Relaxed crystal structures

Cs2Se3 (Cmc21), relaxed in PBE:
{"group": "Cmc2_1", "cell": {"a": 8.116, "b": 11.787, "c": 8.512}, "sites": [["Cs", "4a", 0, 0.0847, 0], ["Cs", "4a", 0, 0.4012, 0.2235], ["Se", "4a", 0, 0.2946, 0.6888], ["Se", "8b", 0.2365, 0.3387, 0.8472]]}

Cs2S3 (Cmc21), relaxed in PBE:
{"group": "Cmc2_1", "cell": {"a": 7.83, "b": 11.209, "c": 8.402}, "sites": [["Cs", "4a", 0, 0.0788, 0], ["Cs", "4a", 0, 0.3941, 0.23], ["S", "4a", 0, 0.3012, 0.7086], ["S", "8b", 0.2181, 0.3413, 0.8443]]}

K2S3 (Cmc21), relaxed in PBE:
{"group": "Cmc2_1", "cell": {"a": 7.353, "b": 10.219, "c": 7.577}, "sites": [["K", "4a", 0, 0.0828, 0], ["K", "4a", 0, 0.3942, 0.2316], ["S", "4a", 0, 0.3004, 0.6888], ["S", "8b", 0.2303, 0.3432, 0.8442]]}

Cs2SeS2 (Cmc21), relaxed in PBE:
{"group": "Cmc2_1", "cell": {"a": 7.907, "b": 11.284, "c": 8.366}, "sites": [["Cs", "4a", 0, 0.074, 0], ["Cs", "4a", 0, 0.3959, 0.2152], ["Se", "4a", 0, 0.2916, 0.6859], ["S", "8b", 0.2266, 0.3386, 0.8357]]}

BaTiS3 (Cmc21), relaxed in PBE:
{"group": "Cmc2_1", "cell": {"a": 6.79, "b": 11.826, "c": 5.835}, "sites": [["Ti", "4a", 0, 0.0228, 0], ["Ba", "4a", 0, 0.3383, 0.2285], ["S", "4a", 0, 0.1624, 0.716], ["S", "8b", 0.2515, 0.4141, 0.7374]]}

CsTaS3 (Cmc21), relaxed in PBE:
{"group": "Cmc2_1", "cell": {"a": 7.53, "b": 13.163, "c": 6.049}, "sites": [["Ta", "4a", 0, 0.0243, 0], ["Cs", "4a", 0, 0.3398, 0.2164], ["S", "4a", 0, 0.142, 0.696], ["S", "8b", 0.2731, 0.4184, 0.7202]]}

BaNiO3 (P63mc), relaxed in PBE:
{"group": "P6_3mc", "cell": {"a": 5.692, "c": 4.877}, "sites": [["Ba", "2b", "1/3", "2/3", 0], ["Ni", "2a", 0, 0, 0.2023], ["O", "6c", 0.1468, 0.8532, 0.4514]]}

SrNiO3 (P63mc), relaxed in PBE:
{"group": "P6_3mc", "cell": {"a": 5.441, "c": 4.871}, "sites": [["Sr", "2b", "1/3", "2/3", 0], ["Ni", "2a", 0, 0, 0.1659], ["O", "6c", 0.1526, 0.8474, 0.4136]]}

LaCoO3 (P63mc), relaxed in PBE:
{"group": "P6_3mc", "cell": {"a": 5.324, "c": 4.97}, "sites": [["La", "2b", "1/3", "2/3", 0], ["Co", "2a", 0, 0, 0.1172], ["O", "6c", 0.1581, 0.8419, 0.3644]]}

PrCoO3 (P63mc), relaxed in PBE:
{"group": "P6_3mc", "cell": {"a": 5.28, "c": 4.946}, "sites": [["Pr", "2b", "1/3", "2/3", 0], ["Co", "2a", 0, 0, 0.1273], ["O", "6c", 0.1597, 0.8403, 0.3735]]}

BaVO2N (Cmc21), relaxed in PBE:
{"group": "Cmc2_1", "cell": {"a": 5.629, "b": 12.828, "c": 4.793}, "sites": [["V", "4a", 0, 0.0748, 0], ["Ba", "4a", 0, 0.3394, 0.0743], ["N", "4a", 0, 0.0588, 0.6325], ["O", "8b", 0.2543, 0.3488, 0.5721]]}

LaVON2 (Cmcm), relaxed in PBE:
{"group": "Cmcm", "cell": {"a": 5.809, "b": 14.161, "c": 3.881}, "sites": [["La", "4c", 0, 0.1849, 0.25], ["V", "4c", 0, 0.412, 0.25], ["O", "4c", 0, 0.5532, 0.25], ["N", "8g", 0.2313, 0.3354, 0.25]]}

CsVO2Se (Cmc21), relaxed in PBE:
{"group": "Cmc2_1", "cell": {"a": 7.124, "b": 13.829, "c": 6.565}, "sites": [["V", "4a", 0, 0.0764, 0], ["Cs", "4a", 0, 0.3172, 0.2737], ["Se", "4a", 0, 0.0879, 0.6301], ["O", "8b", 0.3151, 0.3635, 0.5759]]}

Cs2TeS2 (Cmc21), relaxed in PBE:
{"group": "Cmc2_1", "cell": {"a": 7.989, "b": 11.537, "c": 8.334}, "sites": [["Cs", "4a", 0, 0.0694, 0], ["Cs", "4a", 0, 0.3954, 0.1965], ["Te", "4a", 0, 0.283, 0.6576], ["S", "8b", 0.2354, 0.3362, 0.8277]]}
